Relaxed structures from a DFT study of the reaction Mg-O + H2O → Mg-OH + H-O of one molecule with one Mg-O bond in amorphous MgSiO3

They can include metastable forms, forms that only their symmetry keeps from distorting, and reference structures, such as a clean host or a free molecule. Many lattices were held, and may come from another functional. Learned potentials proposed many of the starting structures, and made any amorphous part.

A cell of the film with the gas or its products, at a minimum along the reaction's path (2 H, 22 Mg, 67 O and 22 Si atoms), relaxed in r2SCAN+rVV10:
113
Lattice="10.9945 -0.0301 -0.0708 -0.03 10.5955 -0.1813 -0.0711 -0.1812 11.2351" pbc="T T T"
O 2.737 8.126 -0.063
H 6.878 7.074 -0.03
Mg 2.553 1.385 0.107
O 3.936 10.517 0.095
Si 1.067 4.489 0.227
O 4.175 3.841 0.43
Mg 6.774 1.388 0.533
Si 9.342 3.473 0.591
O 8.216 4.606 0.89
Si 3.38 9.263 0.934
O 10.251 9.448 0.971
O 10.789 4.021 1.102
O 8.944 1.996 1.227
O 8.041 7.198 1.248
O 2.014 5.378 1.281
O 6.868 10.252 1.364
Mg 4.107 5.725 1.532
O 5.994 5.6 1.747
O 4.672 8.622 1.736
O 3.074 1.994 1.913
Si 4.318 3.025 1.889
Si 7.581 5.821 1.886
Mg 8.503 8.958 1.949
O 5.801 2.359 2.038
O 2.299 9.81 2.029
Si 5.851 9.572 2.405
Mg 0.414 10.133 2.519
Si 9.429 1.503 2.821
Si 1.659 5.941 2.827
O 0.449 7.033 2.773
O 0.052 1.524 2.89
O 4.074 4.2 2.941
Mg 3.311 0.568 3.225
O 3.067 6.705 3.242
O 8.985 0.013 3.258
O 7.819 5.41 3.46
O 6.746 8.765 3.469
O 5.184 0.135 3.569
Mg 5.794 4.756 3.574
Mg 6.702 1.651 3.749
O 8.586 2.572 3.664
Mg 1.14 2.815 3.839
O 1.312 4.722 3.768
O 9.097 7.909 3.792
Si 10.656 7.586 4.022
O 0.334 9.162 4.305
Mg 7.215 7.12 4.525
O 2.438 1.571 4.605
O 5.369 6.348 4.558
Si 3.87 6.912 4.765
Mg 8.372 9.631 4.807
O 6.249 3.304 4.852
Mg 8.39 4.056 4.894
O 3.961 8.448 5.246
Mg 5.445 9.821 5.233
O 10.919 6.597 5.271
O 7.297 0.669 5.505
O 0.353 3.291 5.677
Mg 1.2 5.13 5.742
O 3.024 6.027 5.849
Si 0.13 9.71 5.928
O 10.814 0.701 5.97
Si 3.13 1.618 6.048
O 6.966 8.578 5.977
O 3.908 3.075 6.238
O 8.009 5.908 6.156
O 9.716 8.984 6.249
O 4.083 0.391 6.298
Si 5.514 3.267 6.292
O 8.557 2.947 6.567
Si 0.368 2.089 6.742
Mg 9.677 7.065 6.72
O 1.395 9.344 6.748
Si 7.646 1.618 6.796
O 5.637 4.765 6.918
Mg 3.278 9.303 6.973
O 1.968 1.784 7.207
O 6.172 2.188 7.283
Si 6.976 5.6 7.379
Mg 3.674 5.246 7.525
Si 6.533 8.496 7.526
O 5.258 9.399 7.804
O 1.759 4.625 7.857
O 10.44 5.74 7.943
O 6.192 6.933 7.906
O 8.27 0.766 8.019
O 10.813 2.444 8.139
Mg 9.393 3.871 8.223
O 7.798 8.829 8.518
O 7.738 4.876 8.575
Si 0.888 5.697 8.731
Mg 2.362 2.969 8.822
O 1.947 6.951 8.764
O 2.931 9.389 8.968
O 4.088 4.17 9.11
Si 7.961 10.355 9.084
Mg 4.634 10.422 9.457
H 6.28 6.84 9.676
Si 2.003 8.315 9.682
O 3.789 1.739 9.798
Mg 10.603 1.663 9.879
O 0.411 8.633 9.935
O 9.432 -0.158 10.073
O 6.694 0.166 10.099
Si 4.638 3.101 10.183
O 9.281 3.112 10.225
O 0.584 5.335 10.289
O 6.202 2.863 10.445
Mg 7.148 4.535 10.361
O 6.271 6.374 10.534
O 1.509 2.985 10.683
Si 10.661 9.74 10.758
O 0.688 0.462 11.036

A cell of the film with the gas or its products, at a minimum along the reaction's path (2 H, 22 Mg, 67 O and 22 Si atoms), relaxed in r2SCAN+rVV10:
113
Lattice="10.9945 -0.0301 -0.0708 -0.03 10.5955 -0.1813 -0.0711 -0.1812 11.2351" pbc="T T T"
O 2.829 8.066 -0.025
Mg 2.586 1.38 0.119
O 3.97 10.492 0.105
Si 1.012 4.507 0.239
O 4.188 3.663 0.263
Mg 6.829 1.384 0.483
Si 9.262 3.509 0.55
O 8.027 4.579 0.838
Mg 4.207 5.605 0.9
Si 3.44 9.239 0.959
O 10.333 9.485 0.969
O 10.68 4.122 1.091
O 8.917 2.025 1.208
O 2.038 5.37 1.242
O 8.43 7.165 1.223
O 6.936 10.317 1.378
O 4.776 8.633 1.735
Si 4.381 3.015 1.792
O 6.078 6.103 1.827
O 3.141 1.998 1.948
Si 7.78 5.904 1.855
H 5.855 7.059 1.893
Mg 8.599 8.961 1.942
O 5.859 2.361 1.99
O 2.367 9.794 2.053
Si 5.945 9.606 2.412
Mg 0.469 10.154 2.539
O 4.234 4.369 2.623
Si 9.449 1.514 2.79
O 0.07 1.556 2.817
Si 1.789 5.946 2.82
O 0.523 6.994 2.797
Mg 3.381 0.555 3.249
O 9.056 0.015 3.256
O 3.1 6.786 3.309
O 6.873 8.675 3.326
O 7.84 5.383 3.406
O 5.271 0.121 3.613
Mg 5.794 4.862 3.568
Mg 6.737 1.689 3.737
O 8.616 2.571 3.661
Mg 1.125 2.823 3.818
O 1.472 4.7 3.754
O 9.176 7.889 3.839
Si 10.742 7.571 4.039
O 0.4 9.163 4.328
Mg 7.276 7.133 4.545
O 2.395 1.543 4.565
O 5.412 6.401 4.6
O 6.261 3.365 4.814
Si 3.903 6.963 4.797
Mg 8.437 9.648 4.807
Mg 8.403 4.051 4.908
O 4.01 8.499 5.277
O -0.007 6.624 5.374
Mg 5.468 9.913 5.362
O 7.326 0.687 5.503
O 0.297 3.323 5.629
Mg 1.265 5.128 5.725
O 10.795 0.725 5.948
O 3.069 6.073 5.89
O 7.017 8.602 5.921
Si 0.157 9.74 5.94
Si 3.102 1.654 5.999
O 3.902 3.099 6.078
Si 5.497 3.301 6.248
O 8.003 5.906 6.162
O 4.046 0.436 6.29
O 9.754 9.002 6.261
O 8.542 2.97 6.599
Si 0.33 2.13 6.708
Mg 9.686 7.079 6.708
Si 7.636 1.634 6.808
O 1.41 9.434 6.805
O 5.624 4.773 6.929
Mg 3.293 9.332 6.969
O 1.939 1.845 7.142
O 6.138 2.194 7.225
Si 6.947 5.64 7.389
Si 6.576 8.508 7.477
Mg 3.649 5.292 7.583
O 5.356 9.508 7.698
O 1.702 4.631 7.814
O 6.146 6.98 7.853
O 8.256 0.787 8.037
O 10.399 5.783 7.973
O 10.821 2.477 8.132
Mg 9.346 3.91 8.271
O 7.861 8.808 8.451
O 7.696 4.955 8.622
Si 0.857 5.693 8.72
Mg 2.235 2.941 8.798
O 1.999 6.877 8.799
O 3.995 3.932 8.925
O 3.074 9.238 8.965
Si 8.005 10.313 9.066
Mg 4.687 10.353 9.451
O 3.739 1.573 9.719
Si 2.09 8.24 9.711
Mg 10.605 1.666 9.876
O 9.459 10.398 9.858
Si 4.623 2.921 10.001
O 0.513 8.609 9.959
O 6.74 0.071 10.111
H 5.397 6.652 10.118
O 9.272 3.104 10.202
O 6.197 2.766 10.288
Mg 6.867 4.604 10.312
O 0.554 5.326 10.275
O 5.305 5.798 10.557
O 1.461 2.983 10.722
Si 10.733 9.73 10.739
O 0.741 0.462 10.982

A cell of the film after the reaction (2 H, 22 Mg, 67 O and 22 Si atoms), relaxed in r2SCAN+rVV10:
113
Lattice="10.9945 -0.0301 -0.0708 -0.03 10.5955 -0.1813 -0.0711 -0.1812 11.2351" pbc="T T T"
O 2.82 8.071 -0.025
Mg 2.587 1.38 0.121
O 3.97 10.493 0.105
Si 1.013 4.507 0.238
O 4.189 3.664 0.267
Mg 6.828 1.384 0.484
Si 9.265 3.508 0.552
O 8.03 4.577 0.843
Mg 4.205 5.608 0.903
Si 3.44 9.24 0.958
O 10.332 9.485 0.971
O 10.683 4.122 1.092
O 8.919 2.025 1.211
O 2.039 5.373 1.24
O 8.432 7.162 1.227
O 6.935 10.315 1.377
O 4.774 8.63 1.734
Si 4.381 3.015 1.796
O 6.081 6.096 1.832
O 3.141 1.998 1.949
Si 7.783 5.901 1.86
H 5.858 7.054 1.877
Mg 8.598 8.96 1.943
O 5.859 2.361 1.992
O 2.369 9.795 2.054
Si 5.944 9.604 2.412
Mg 0.473 10.153 2.538
O 4.232 4.368 2.628
Si 9.45 1.513 2.792
O 0.072 1.554 2.82
Si 1.789 5.948 2.818
O 0.525 6.999 2.796
O 9.05 0.017 3.257
Mg 3.381 0.556 3.251
O 3.102 6.787 3.305
O 6.872 8.675 3.329
O 7.842 5.382 3.411
O 5.271 0.119 3.613
Mg 5.794 4.859 3.569
Mg 6.74 1.685 3.736
O 8.62 2.572 3.663
Mg 1.126 2.825 3.817
O 1.467 4.703 3.751
O 9.176 7.89 3.837
Si 10.742 7.574 4.037
O 0.4 9.166 4.327
Mg 7.275 7.132 4.545
O 2.401 1.55 4.566
O 5.412 6.399 4.602
O 6.259 3.36 4.812
Si 3.903 6.963 4.794
Mg 8.434 9.646 4.806
Mg 8.41 4.052 4.909
O 4.008 8.498 5.277
O -0.008 6.628 5.372
Mg 5.467 9.911 5.361
O 7.327 0.686 5.504
O 0.298 3.324 5.629
Mg 1.26 5.13 5.721
O 10.795 0.728 5.948
O 3.066 6.069 5.882
O 7.014 8.601 5.923
Si 0.156 9.742 5.939
Si 3.103 1.657 6.003
O 3.904 3.103 6.092
Si 5.502 3.297 6.249
O 8.006 5.909 6.165
O 4.046 0.436 6.29
O 9.752 9.004 6.259
O 8.542 2.971 6.599
Si 0.33 2.131 6.709
Mg 9.687 7.081 6.71
Si 7.639 1.633 6.808
O 1.409 9.435 6.803
O 5.631 4.771 6.927
Mg 3.291 9.331 6.97
O 1.94 1.846 7.144
O 6.14 2.191 7.227
Si 6.95 5.64 7.391
Si 6.575 8.508 7.48
Mg 3.65 5.266 7.559
O 5.352 9.505 7.701
O 1.705 4.629 7.814
O 6.145 6.978 7.856
O 8.26 0.787 8.037
O 10.401 5.779 7.969
O 10.819 2.477 8.132
Mg 9.346 3.909 8.274
O 7.86 8.81 8.452
O 7.697 4.956 8.625
Si 0.859 5.692 8.719
Mg 2.243 2.941 8.802
O 1.993 6.883 8.797
O 4 3.938 8.929
O 3.067 9.243 8.966
Si 8.004 10.315 9.067
Mg 4.686 10.353 9.453
O 3.743 1.579 9.72
Si 2.084 8.244 9.711
Mg 10.609 1.669 9.877
O 9.456 10.401 9.863
Si 4.628 2.927 10.005
H 5.347 6.613 10.044
O 0.506 8.611 9.959
O 6.739 0.076 10.109
O 9.275 3.104 10.205
O 6.201 2.772 10.293
Mg 6.871 4.613 10.32
O 0.555 5.324 10.273
O 5.314 5.807 10.573
O 1.462 2.983 10.722
Si 10.73 9.733 10.741
O 0.741 0.463 10.986

A cell of the film with the gas or its products, at a minimum along the reaction's path (2 H, 22 Mg, 67 O and 22 Si atoms), relaxed in r2SCAN+rVV10:
113
Lattice="11.1061 0.2487 0.2754 0.2443 10.8023 -0.1162 0.2695 -0.1148 10.902" pbc="T T T"
Si 5.01 7.411 0.255
O 10.288 9.801 0.326
O 5.759 8.821 0.365
O 4.849 3.021 0.513
O 10.12 6.779 0.589
Mg 8.573 8.393 0.639
O 5.876 6.131 0.65
O 4.556 0.428 0.845
O 9.254 1.552 0.784
Si 3.794 1.802 0.754
O 9.145 4.301 0.878
O 1.429 6.802 1.013
Mg 3.718 9.668 1.182
Mg 7.702 2.89 1.295
O 3.784 7.628 1.33
Mg 6.454 10.524 1.546
Si 9.451 5.669 1.605
O 3.375 5.05 1.742
H 10.51 10.062 1.677
O 8.088 6.551 1.816
Si 2.744 6.461 1.921
Si 6.608 5.904 2.083
O 3.126 2.238 2.203
Mg 10.267 1.69 2.416
O 6.576 4.347 2.392
O 2.508 10.553 2.424
O 6.849 1.438 2.462
Mg 4.585 3.82 2.485
O 7.694 9.125 2.572
H 0.375 10.058 2.74
O 10.558 10.435 2.702
O 10.158 5.52 3.038
O 5.163 9.537 3.06
Si 2.181 1.245 3.19
O 6.046 6.928 3.248
O 0.644 1.749 3.353
O 2.432 6.806 3.463
Si 6.41 8.581 3.464
O 8.967 2.244 3.789
Si 7.443 1.702 3.924
Mg 9.083 9.596 4.147
O 10.096 7.926 4.17
Mg 3.515 9.951 4.234
O 4.489 4.313 4.414
Si 9.809 6.353 4.422
Mg 0.987 7.674 4.398
O 2.972 1.138 4.604
O 6.457 2.636 4.791
O 1.559 9.538 4.798
O 7.563 0.347 4.893
Mg 3.037 5.518 4.934
O 6.904 8.512 5
O 8.486 5.809 5.127
Mg 10.303 1.949 5.28
O 11.145 6.056 5.35
Si 5.452 3.668 5.515
O 1.86 3.959 5.515
Mg 6.697 6.556 5.508
O 10.19 10.523 5.688
O 4.212 8.979 5.766
Si 0.415 4.49 5.947
Si 0.65 10.207 5.94
O 2.022 7.095 6.011
Mg 2.409 2.166 6.145
O 10.306 3.704 6.171
O 0.635 1.019 6.404
O 6.398 4.678 6.357
O 4.454 6.465 6.368
Si 3.445 7.751 6.463
Si 7.452 0.666 6.559
O 4.473 2.864 6.611
Mg 8.387 4.212 6.592
O 5.77 0.671 6.679
Mg 6.078 9.19 6.69
O 8.318 1.984 6.884
O 0.567 9.305 7.312
O 7.844 10.095 7.299
O 6.948 7.236 7.436
O 0.6 5.085 7.51
Mg 0.595 7.217 7.488
O 9.694 7.632 7.544
Si 4.839 1.6 7.606
Mg 9.659 9.589 7.643
O 3.335 0.991 7.867
Mg 5.529 5.855 7.964
O 3.06 8.227 7.968
Si 8.376 6.985 8.257
Mg 10.598 1.577 8.415
O 1.924 2.954 8.372
O 8.521 5.352 8.354
O 5.331 9.486 8.537
Si 0.737 4.02 8.764
O 5.53 1.896 9.01
Si 2.302 1.489 9.075
O 10.521 3.376 9.149
Si 4.063 8.696 9.139
O 9.508 0.199 9.204
O 1.025 0.575 9.206
O 5.339 4.492 9.212
O 0.887 7.457 9.419
Mg 1.161 9.432 9.509
O 4.687 7.197 9.634
Mg 6.973 9.402 9.579
O 8.197 7.798 9.675
Mg 8.909 4.168 9.848
Si 5.87 3.226 9.95
O 1.083 4.888 10.071
O 3.124 9.377 10.25
O 7.418 3.105 10.34
O 2.947 1.765 10.503
Si 0.821 6.413 10.609
Si 9.299 0.098 10.807
O 8.058 10.279 10.952

A cell of the film with the gas or its products, at a minimum along the reaction's path (2 H, 22 Mg, 67 O and 22 Si atoms), relaxed in r2SCAN+rVV10:
113
Lattice="11.1061 0.2487 0.2754 0.2443 10.8023 -0.1162 0.2695 -0.1148 10.902" pbc="T T T"
Si 5.017 7.353 0.232
O 10.298 9.793 0.215
O 5.737 8.778 0.361
O 4.915 3.016 0.486
O 5.889 6.08 0.631
O 10.127 6.728 0.552
Mg 8.67 8.417 0.6
O 9.202 1.585 0.699
Si 3.888 1.774 0.71
O 4.654 0.407 0.804
O 9.142 4.267 0.905
O 1.417 6.809 1.018
Mg 7.623 2.892 1.212
Mg 3.861 9.601 1.158
O 3.804 7.559 1.32
Si 9.461 5.649 1.605
Mg 6.527 10.497 1.566
O 3.304 5 1.743
O 8.101 6.53 1.801
Si 2.727 6.439 1.918
H 10.581 10.162 2.032
Si 6.626 5.887 2.071
O 3.209 2.196 2.171
O 6.907 1.436 2.434
Mg 10.06 1.756 2.39
O 6.57 4.33 2.388
O 2.724 10.449 2.442
Mg 4.581 3.837 2.475
O 7.737 9.087 2.562
O 10.414 10.649 2.869
O 10.178 5.532 3.036
H 0.313 0.458 3.13
Si 2.36 1.138 3.125
O 0.709 1.432 3.128
O 5.226 9.524 3.055
O 6.066 6.906 3.238
O 2.426 6.813 3.457
Si 6.461 8.556 3.459
Si 7.419 1.716 3.921
O 8.93 2.322 3.893
Mg 9.161 9.653 4.087
O 10.119 7.941 4.172
Mg 0.999 7.77 4.348
Mg 3.571 9.899 4.25
O 4.436 4.319 4.4
Si 9.82 6.371 4.421
O 2.989 1.142 4.602
O 6.342 2.59 4.737
O 7.545 0.337 4.865
Mg 2.973 5.51 4.931
O 1.586 9.604 4.854
O 6.905 8.484 5.004
O 8.482 5.827 5.105
O 11.124 6.039 5.369
Si 5.402 3.659 5.489
O 1.801 3.92 5.485
Mg 6.683 6.54 5.469
Mg 9.925 1.869 5.607
O 4.23 8.929 5.775
O 10.168 10.544 5.757
Si 0.374 4.469 5.96
O 1.983 7.122 5.988
Si 0.644 10.231 5.987
Mg 2.364 2.15 6.142
O 10.245 3.706 6.223
O 6.376 4.663 6.309
O 4.391 6.416 6.372
Si 7.385 0.622 6.527
O 0.589 1.051 6.456
Si 3.418 7.727 6.465
O 5.716 0.64 6.637
O 4.437 2.858 6.6
Mg 8.355 4.296 6.579
Mg 6.077 9.125 6.701
O 8.239 1.962 6.816
O 0.555 9.321 7.349
O 7.805 10.077 7.288
O 6.926 7.21 7.418
O 0.62 5.071 7.514
Mg 0.574 7.234 7.477
O 9.673 7.651 7.537
Si 4.818 1.586 7.576
Mg 9.638 9.615 7.649
O 3.327 0.958 7.855
Mg 5.492 5.852 7.943
O 3.05 8.21 7.969
Si 8.359 6.993 8.247
O 8.521 5.361 8.344
O 1.938 2.922 8.377
Mg 10.677 1.566 8.545
O 5.327 9.457 8.538
Si 0.777 4.016 8.772
O 5.541 1.886 8.966
Si 2.333 1.463 9.085
Si 4.06 8.665 9.137
O 9.446 0.256 9.164
O 10.554 3.387 9.181
O 5.275 4.475 9.167
O 1.066 0.547 9.278
O 0.906 7.423 9.408
O 4.689 7.157 9.612
Mg 1.157 9.399 9.594
Mg 6.953 9.393 9.601
O 8.176 7.789 9.669
Mg 8.945 4.197 9.846
Si 5.873 3.233 9.888
O 1.148 4.868 10.079
O 7.426 3.154 10.252
O 3.151 9.341 10.271
O 3.024 1.753 10.485
Si 0.842 6.389 10.602
Si 9.544 10.889 10.658
O 8.068 10.248 10.948

A cell of the film after the reaction (2 H, 22 Mg, 67 O and 22 Si atoms), relaxed in r2SCAN+rVV10:
113
Lattice="11.1061 0.2487 0.2754 0.2443 10.8023 -0.1162 0.2695 -0.1148 10.902" pbc="T T T"
O 7.812 10.357 0.078
O 10.301 9.741 0.193
Si 5.015 7.351 0.264
O 5.734 8.774 0.385
O 4.972 3.023 0.476
O 10.131 6.747 0.586
Mg 8.665 8.413 0.607
Si 3.96 1.78 0.716
O 5.892 6.079 0.668
O 4.67 0.384 0.788
O 9.287 1.528 0.801
O 9.136 4.302 0.879
O 1.42 6.798 1.04
Mg 3.818 9.62 1.203
Mg 7.744 2.856 1.253
O 3.799 7.551 1.352
Si 9.46 5.655 1.62
Mg 6.529 10.494 1.58
O 3.283 4.981 1.801
Si 2.722 6.432 1.95
O 8.113 6.551 1.851
Si 6.641 5.892 2.103
H 10.58 9.94 2.122
O 3.388 2.207 2.215
O 6.613 4.335 2.414
O 2.604 10.567 2.408
O 6.913 1.43 2.46
Mg 10.189 1.462 2.511
Mg 4.637 3.853 2.48
O 7.646 9.088 2.598
O 0.856 1.983 2.941
O 10.37 10.443 2.93
H 0.896 2.954 3.017
Si 2.381 1.245 3.106
O 10.178 5.486 3.053
O 5.116 9.509 3.075
O 6.032 6.894 3.263
O 2.401 6.814 3.483
Si 6.37 8.557 3.483
Si 7.444 1.686 3.944
O 8.986 2.22 3.916
Mg 9.088 9.587 4.136
O 10.073 7.893 4.198
Mg 3.468 9.928 4.273
O 4.436 4.304 4.417
Si 9.795 6.326 4.438
Mg 0.953 7.768 4.361
O 2.903 1.168 4.617
O 6.389 2.602 4.758
O 7.522 0.312 4.902
O 1.548 9.588 4.893
Mg 2.974 5.508 4.952
O 6.834 8.486 5.026
O 8.451 5.786 5.112
O 11.097 6.01 5.394
Si 5.409 3.646 5.501
O 1.774 3.901 5.484
Mg 6.661 6.536 5.483
Mg 9.874 1.831 5.691
O 4.173 8.955 5.793
O 10.13 10.521 5.828
Si 0.353 4.45 5.991
O 1.954 7.115 6.01
Si 0.612 10.217 6.026
Mg 2.344 2.146 6.197
O 10.224 3.685 6.253
O 6.354 4.665 6.333
O 4.373 6.431 6.381
O 0.565 1.041 6.488
Si 3.386 7.736 6.481
O 5.688 0.611 6.649
Si 7.359 0.601 6.561
O 4.438 2.84 6.609
Mg 8.327 4.287 6.604
Mg 6.035 9.124 6.727
O 8.194 1.952 6.852
O 7.777 10.067 7.34
O 6.915 7.204 7.429
O 0.546 9.32 7.401
O 0.622 5.054 7.537
Mg 0.554 7.227 7.497
Si 4.815 1.573 7.594
O 9.661 7.653 7.554
Mg 9.618 9.618 7.711
O 3.325 0.959 7.896
Mg 5.483 5.855 7.954
O 3.04 8.194 7.998
Si 8.345 6.993 8.26
O 1.945 2.918 8.415
O 8.522 5.362 8.352
Mg 10.697 1.554 8.601
O 5.309 9.442 8.569
Si 0.776 4.008 8.804
O 5.56 1.869 8.972
Si 2.348 1.465 9.141
O 9.439 0.277 9.209
O 10.556 3.379 9.2
O 5.406 4.467 9.176
Si 4.048 8.645 9.171
O 1.085 0.544 9.33
O 0.915 7.4 9.419
O 4.678 7.137 9.646
Mg 1.157 9.38 9.599
Mg 6.944 9.407 9.628
O 8.161 7.789 9.681
Mg 8.943 4.198 9.846
Si 5.956 3.201 9.892
O 1.139 4.858 10.114
O 7.5 3.056 10.269
O 3.139 9.32 10.305
O 3.045 1.771 10.538
Si 0.84 6.386 10.625
Si 9.569 10.873 10.704

A cell of the film with the gas or its products, at a minimum along the reaction's path (2 H, 22 Mg, 67 O and 22 Si atoms), relaxed in r2SCAN+rVV10:
113
Lattice="10.9945 -0.0301 -0.0708 -0.03 10.5955 -0.1813 -0.0711 -0.1812 11.2351" pbc="T T T"
H 4.015 5.36 -0.081
Mg 2.515 1.499 0.037
O 4.25 6.306 0.043
O 2.567 8.307 0.01
O 4.21 3.661 0.238
Si 1.092 4.437 0.204
O 3.93 0.033 0.324
Mg 6.734 1.357 0.54
Si 9.458 3.252 0.591
O 8.457 4.459 0.966
Si 3.346 9.374 0.982
O 10.947 3.698 1.105
O 10.34 9.513 1.068
O 8.94 1.847 1.287
O 1.895 5.384 1.273
O 6.396 5.604 1.446
O 8.648 7.049 1.398
O 6.867 10.263 1.372
O 4.656 8.616 1.704
Si 4.321 3.177 1.786
O 2.968 2.23 1.947
Si 7.955 5.75 1.925
Mg 4.699 6.443 2.023
Mg 8.583 8.868 2.03
O 5.704 2.329 2.069
O 2.386 9.945 2.156
Si 5.91 9.511 2.405
Mg 0.499 10.121 2.637
O 4.262 4.479 2.694
Si 1.695 5.95 2.804
Si 9.418 1.412 2.889
O 0.466 7.036 2.89
O 0.039 1.46 2.959
Mg 3.48 0.745 3.217
Mg 1.39 2.842 3.221
O 6.829 8.519 3.244
O 3.035 6.818 3.263
O 8.931 -0.055 3.357
Mg 5.993 4.593 3.548
O 7.927 5.307 3.532
O 5.271 0.019 3.643
O 8.572 2.497 3.726
Mg 6.721 1.579 3.806
O 1.415 4.705 3.764
O 9.128 7.871 4.007
O 5.357 6.367 4.242
Si 10.702 7.581 4.151
O 0.34 9.182 4.414
O 2.457 1.784 4.489
Mg 7.274 7.046 4.56
O 6.02 3.114 4.828
Si 3.888 6.91 4.752
Mg 8.365 9.602 4.916
Mg 8.951 3.923 5.001
O 3.993 8.41 5.325
Mg 5.376 9.914 5.416
O 0.001 6.653 5.485
O 7.275 0.63 5.63
O 10.932 3.466 5.587
Mg 1.228 5.101 5.725
O 3.104 5.97 5.816
O 10.679 0.793 5.923
O 6.889 8.539 5.914
Si 3.013 1.744 5.98
Si 0.068 9.82 5.992
O 3.892 0.455 6.223
Si 5.467 3.226 6.323
O 3.841 3.135 6.357
O 8.009 5.989 6.377
O 9.696 9.056 6.371
Si 0.165 2.24 6.649
O 8.409 2.986 6.695
Mg 9.656 7.112 6.813
Si 7.573 1.612 6.91
O 5.703 4.738 6.871
O 1.33 9.563 6.862
O 1.783 1.971 7.037
Mg 3.203 9.352 6.964
O 6.066 2.128 7.347
Mg 3.722 5.22 7.497
Si 6.92 5.631 7.54
Si 6.432 8.452 7.472
O 5.236 9.501 7.659
O 1.735 4.692 7.845
O 5.982 6.937 7.888
O 10.349 5.756 8.03
O 10.693 2.53 8.086
O 8.247 0.792 8.156
Mg 9.254 3.953 8.415
O 7.708 8.788 8.452
Mg 2.357 2.988 8.726
Si 0.812 5.687 8.769
O 7.552 4.99 8.876
O 1.854 6.956 8.881
O 4.166 4.09 9.011
O 2.942 9.337 8.976
Si 7.857 10.263 9.121
Mg 4.599 10.383 9.431
Mg 10.337 1.43 9.582
O 3.805 1.642 9.602
Si 1.905 8.372 9.695
O 0.327 8.711 9.919
Si 4.709 2.953 10.012
O 9.268 10.317 9.978
O 6.584 0.06 10.125
O 9.304 2.933 10.239
O 0.463 5.255 10.302
O 6.267 2.785 10.402
O 1.687 3.059 10.601
Mg 6.95 4.599 10.758
Si 10.624 9.787 10.819
O 0.593 0.556 10.937
H 3.398 6.671 11.064

A cell of the film with the gas or its products, at a minimum along the reaction's path (2 H, 22 Mg, 67 O and 22 Si atoms), relaxed in r2SCAN+rVV10:
113
Lattice="10.9945 -0.0301 -0.0708 -0.03 10.5955 -0.1813 -0.0711 -0.1812 11.2351" pbc="T T T"
Mg 2.694 1.512 0.141
O 2.717 8.188 0.065
Si 1.041 4.442 0.222
O 4.083 3.204 0.253
O 4.005 -0.001 0.401
Mg 6.839 1.37 0.538
Si 9.307 3.466 0.551
O 8.233 4.668 0.669
O 6.135 6.021 0.69
Si 3.394 9.324 1.022
O 10.774 3.937 1.109
O 8.416 7.326 1.06
O 10.35 9.543 1.093
O 8.846 2.07 1.324
O 1.982 5.285 1.27
O 6.825 10.159 1.272
Si 7.626 6.039 1.456
Si 4.432 3.06 1.829
O 4.666 8.56 1.825
Mg 4.689 6.426 2.039
Mg 8.578 8.999 1.965
O 5.849 2.287 2.091
O 3.075 2.192 2.219
O 2.413 9.896 2.187
Si 5.91 9.526 2.426
O 4.492 4.502 2.517
Mg 0.536 10.196 2.594
Si 1.722 5.882 2.788
O 0.493 6.96 2.795
O 0.023 1.53 2.929
Si 9.405 1.603 2.887
O 7.5 5.597 3.019
O 8.765 0.169 3.302
O 3.049 6.747 3.284
O 6.871 8.638 3.325
Mg 3.466 0.626 3.389
Mg 1.456 2.774 3.389
O 5.306 0.043 3.652
Mg 5.997 4.565 3.705
Mg 6.814 1.548 3.826
O 8.659 2.717 3.79
O 1.47 4.656 3.784
O 9.166 7.9 3.816
Si 10.722 7.559 4.027
O 5.345 6.351 4.29
O 0.378 9.153 4.324
Mg 7.29 7.062 4.408
O 2.377 1.623 4.651
O 5.963 3.01 4.841
Si 3.886 6.896 4.789
Mg 8.4 9.594 4.854
Mg 9.178 3.9 5.227
O -0.034 6.577 5.346
O 4.019 8.401 5.324
Mg 5.475 9.847 5.439
O 7.308 0.604 5.619
Mg 1.267 5.082 5.748
O 0.09 3.404 5.759
O 10.754 0.722 5.931
O 3.114 5.954 5.865
O 7.038 8.476 5.918
Si 0.147 9.741 5.938
Si 3.041 1.626 6.098
O 8.092 5.777 6.132
O 4.003 0.393 6.255
O 9.767 8.968 6.268
O 3.834 3.055 6.434
Si 5.461 3.132 6.352
Si 0.253 2.119 6.744
O 8.481 2.916 6.729
Mg 9.7 7.051 6.731
O 5.701 4.677 6.822
O 1.424 9.452 6.771
Si 7.622 1.554 6.914
Mg 3.297 9.302 7.023
O 1.843 1.809 7.19
O 6.13 2.091 7.378
Si 7.012 5.529 7.356
Mg 3.743 5.151 7.543
Si 6.601 8.418 7.491
O 5.364 9.424 7.648
O 6.191 6.866 7.794
O 1.795 4.603 7.882
O 10.441 5.706 7.938
O 8.337 0.712 8.077
O 10.752 2.422 8.162
Mg 9.314 3.816 8.428
O 7.879 8.772 8.461
O 7.653 4.892 8.681
Mg 2.397 2.916 8.789
Si 0.874 5.647 8.753
O 1.941 6.884 8.876
O 3.026 9.236 9.005
O 4.231 4.065 9.114
Si 8.054 10.268 9.113
O 3.838 1.527 9.496
Mg 4.763 10.103 9.546
Si 2.033 8.258 9.769
Mg 10.743 1.626 9.905
O 9.485 10.375 9.947
Si 4.719 2.806 10.014
O 0.453 8.616 10.014
O 6.795 0.096 10.126
O 9.343 2.939 10.238
O 0.493 5.254 10.284
O 6.274 2.754 10.408
Mg 6.776 4.633 10.411
O 5.696 8.328 10.422
O 1.499 2.946 10.645
H 5.666 7.426 10.791
Si 10.749 9.743 10.844
H 6.31 8.813 11.016
O 0.816 0.442 11.101
